Relaxed structures from a DFT study of gaseous AlCl2(OSiMe3); name: dichloro(trimethylsiloxo)aluminium

They can include metastable forms and fragments. An ion may have rearranged or come apart. Learned potentials proposed many of the starting structures.

The neutral form of AlCl2(OSiMe3) (1 Al, 3 C, 2 Cl, 9 H, 1 O and 1 Si atoms, singlet), relaxed in ωB97X-D3(BJ):
17
pbc="F F F"
Al -1.153 0.82 -2.448
Cl -2.111 0.143 -4.156
Cl -0.796 2.859 -2.249
C -0.869 0.832 1.394
Si 0.079 -0.268 0.221
C 1.819 0.371 0.007
C 0.085 -2.031 0.821
O -0.675 -0.234 -1.255
H -0.895 1.869 1.024
H -0.4 0.842 2.391
H -1.908 0.485 1.515
H 1.813 1.406 -0.371
H 2.387 -0.25 -0.704
H 2.363 0.368 0.966
H -0.941 -2.417 0.924
H 0.624 -2.685 0.118
H 0.578 -2.109 1.804

The cation of AlCl2(OSiMe3) (1 Al, 3 C, 2 Cl, 9 H, 1 O and 1 Si atoms, charge +1, doublet), relaxed in ωB97X-D3(BJ):
17
pbc="F F F"
Al -1.761 -1.279 2.038
Cl -0.354 -1.502 3.525
Cl -3.715 -1.868 2.066
C 0.461 -1.03 -1.723
Si -0.167 0.118 -0.436
C 1.649 0.303 0.825
C -0.445 1.885 -0.844
O -1.147 -0.509 0.641
H 0.792 -1.99 -1.301
H -0.375 -1.234 -2.417
H 1.28 -0.578 -2.301
H 1.759 -0.747 1.121
H 1.268 0.998 1.583
H 2.334 0.7 0.066
H -1.343 1.933 -1.486
H -0.636 2.494 0.051
H 0.399 2.308 -1.408

The anion of AlCl2(OSiMe3) (1 Al, 3 C, 2 Cl, 9 H, 1 O and 1 Si atoms, charge -1, doublet), relaxed in ωB97X-D3(BJ):
17
pbc="F F F"
Al -0.969 0.622 -2.734
Cl -3.135 0.738 -2.331
Cl -0.158 2.649 -2.366
C -1.039 0.771 0.977
Si 0.16 -0.305 0.017
C 1.885 0.418 0.195
C 0.167 -2.024 0.786
O -0.257 -0.427 -1.542
H -1.042 1.792 0.564
H -0.767 0.824 2.046
H -2.064 0.377 0.892
H 1.911 1.425 -0.253
H 2.627 -0.207 -0.329
H 2.185 0.497 1.255
H -0.837 -2.476 0.724
H 0.869 -2.685 0.252
H 0.465 -1.99 1.848
